Relaxed point defects in Nb2B3 (Cmcm)

Each is one defect in a periodic cell, named by the atoms that it adds and removes. Nearby atoms may have rearranged, and its site needn't be the most stable one. Unless it was free, the lattice is the bulk crystal's, which may come from another functional.

Rh in place of one Nb atom (B54Nb35Rh), relaxed in r2SCAN:
90
Lattice="0 0 9.3836 4.9624 -9.7438 0 19.8497 -19.4876 0" pbc="T T T"
B 23.162 -26.012 0.782
Rh 19.85 -23.235 0.782
B 18.186 -21.736 0.782
B 18.198 -19.937 0.782
Nb 16.533 -18.159 0.782
B 14.887 -16.357 0.782
Nb 11.57 -13.708 0.782
B 9.925 -12.003 0.782
B 6.614 -10.193 0.782
B 9.925 -10.199 0.782
Nb 4.962 -8.396 0.782
Nb 8.279 -8.415 0.782
B 6.613 -6.525 0.782
Nb 3.318 -3.964 0.782
B 1.663 -2.248 0.782
B 23.147 -26.97 2.346
Nb 21.488 -25.285 2.326
B 18.19 -22.703 2.342
Nb 16.553 -20.843 2.342
B 18.199 -19.041 2.347
B 14.887 -17.253 2.343
Nb 13.249 -15.541 2.326
B 9.925 -12.966 2.345
Nb 8.26 -11.1 2.342
B 6.613 -9.297 2.347
B 6.628 -7.483 2.346
Nb 4.962 -5.796 2.348
B 1.66 -3.215 2.342
Nb 19.85 -20.811 2.353
B 14.887 -19.055 2.351
B 23.148 -26.007 3.903
Nb 19.85 -23.452 3.877
B 18.202 -21.745 3.905
B 18.201 -19.936 3.911
Nb 16.543 -18.14 3.907
B 14.887 -16.274 3.904
Nb 11.58 -13.687 3.906
B 9.925 -12.001 3.911
B 6.612 -10.193 3.911
B 9.925 -10.194 3.911
Nb 4.962 -8.394 3.914
Nb 8.269 -8.396 3.907
B 6.626 -6.519 3.903
Nb 3.307 -3.943 3.906
B 1.647 -2.257 3.905
B 23.159 -26.973 5.474
Nb 21.491 -25.28 5.474
B 18.213 -22.71 5.474
B 21.487 -22.71 5.474
Nb 16.536 -20.829 5.474
Nb 19.85 -20.839 5.474
B 14.887 -19.046 5.474
B 18.195 -19.041 5.474
B 14.887 -17.237 5.474
Nb 13.246 -15.537 5.474
B 9.925 -12.967 5.474
Nb 8.277 -11.085 5.474
B 6.617 -9.297 5.474
B 6.615 -7.486 5.474
Nb 4.962 -5.787 5.474
B 23.148 -26.007 7.045
B 18.202 -21.745 7.042
B 18.201 -19.936 7.036
Nb 16.543 -18.14 7.041
B 14.887 -16.274 7.043
Nb 11.58 -13.687 7.041
B 9.925 -12.001 7.037
B 6.612 -10.193 7.036
B 9.925 -10.194 7.037
Nb 4.962 -8.394 7.034
Nb 8.269 -8.396 7.041
B 6.626 -6.519 7.045
Nb 3.307 -3.943 7.041
B 1.647 -2.257 7.042
Nb 19.85 -23.452 7.071
B 23.147 -26.97 8.602
Nb 21.488 -25.285 8.621
B 18.19 -22.703 8.606
Nb 16.553 -20.843 8.605
Nb 19.85 -20.811 8.594
B 14.887 -19.055 8.597
B 18.199 -19.041 8.601
B 14.887 -17.253 8.604
Nb 13.249 -15.541 8.621
B 9.925 -12.966 8.603
Nb 8.26 -11.1 8.605
B 6.613 -9.297 8.601
B 6.628 -7.483 8.602
Nb 4.962 -5.796 8.6
B 1.66 -3.215 8.606

Rh in place of one B atom (B53Nb36Rh), relaxed in r2SCAN:
90
Lattice="0 0 9.3836 4.9624 -9.7438 0 19.8497 -19.4876 0" pbc="T T T"
Nb 19.85 -23.455 0.782
B 18.198 -21.745 0.782
B 18.199 -19.933 0.782
Nb 16.645 -18.057 0.782
B 14.887 -16.292 0.782
Nb 11.593 -13.721 0.782
B 9.925 -12.186 0.782
B 6.613 -10.189 0.782
Rh 9.925 -10.205 0.782
Nb 4.962 -8.387 0.782
Nb 8.167 -8.313 0.782
B 3.326 -6.512 0.782
B 6.598 -6.512 0.782
Nb 3.294 -3.978 0.782
B 1.652 -2.257 0.782
Nb 19.85 -20.836 2.345
B 18.201 -19.036 2.347
B 6.611 -9.292 2.347
B 23.17 -26.969 2.352
Nb 21.504 -25.27 2.355
B 18.209 -22.712 2.351
B 21.49 -22.712 2.351
Nb 16.65 -20.873 2.424
B 14.887 -17.215 2.373
Nb 13.233 -15.526 2.355
B 9.925 -12.997 2.356
Nb 8.162 -11.129 2.424
B 6.605 -7.481 2.352
Nb 4.962 -5.788 2.359
B 14.887 -18.953 2.506
B 23.163 -26.014 3.913
Nb 19.85 -23.449 3.922
B 18.22 -21.755 3.922
B 18.211 -19.933 3.917
Nb 16.559 -18.132 3.929
B 14.887 -16.253 3.915
Nb 11.581 -13.702 3.92
B 9.925 -11.991 3.908
B 6.601 -10.189 3.917
B 9.925 -10.189 3.937
Nb 4.962 -8.397 3.918
Nb 8.253 -8.389 3.929
B 6.611 -6.526 3.913
Nb 3.306 -3.959 3.92
B 1.629 -2.267 3.922
B 23.168 -26.968 5.474
Nb 21.506 -25.281 5.474
B 18.207 -22.705 5.474
Nb 16.564 -20.826 5.474
Nb 19.85 -20.833 5.474
B 14.887 -19.043 5.474
B 18.207 -19.038 5.474
B 14.887 -17.234 5.474
Nb 13.231 -15.537 5.474
B 9.925 -12.957 5.474
Nb 8.248 -11.082 5.474
B 6.605 -9.294 5.474
B 6.606 -7.481 5.474
Nb 4.962 -5.791 5.474
B 1.643 -3.218 5.474
B 23.163 -26.014 7.034
Nb 19.85 -23.449 7.025
B 18.22 -21.755 7.026
B 18.211 -19.933 7.03
Nb 16.559 -18.132 7.018
B 14.887 -16.253 7.033
Nb 11.581 -13.702 7.028
B 9.925 -11.991 7.04
B 6.601 -10.189 7.03
B 9.925 -10.189 7.011
Nb 4.962 -8.397 7.029
Nb 8.253 -8.389 7.018
B 6.611 -6.526 7.034
Nb 3.306 -3.959 7.028
B 1.629 -2.267 7.026
B 14.887 -18.953 8.442
Nb 16.65 -20.873 8.523
Nb 8.162 -11.129 8.523
B 23.17 -26.969 8.595
Nb 21.504 -25.27 8.593
B 18.209 -22.712 8.597
B 21.49 -22.712 8.597
Nb 19.85 -20.836 8.603
B 18.201 -19.036 8.601
B 14.887 -17.215 8.575
Nb 13.233 -15.526 8.593
B 9.925 -12.997 8.592
B 6.611 -9.292 8.601
B 6.605 -7.481 8.595
Nb 4.962 -5.788 8.589
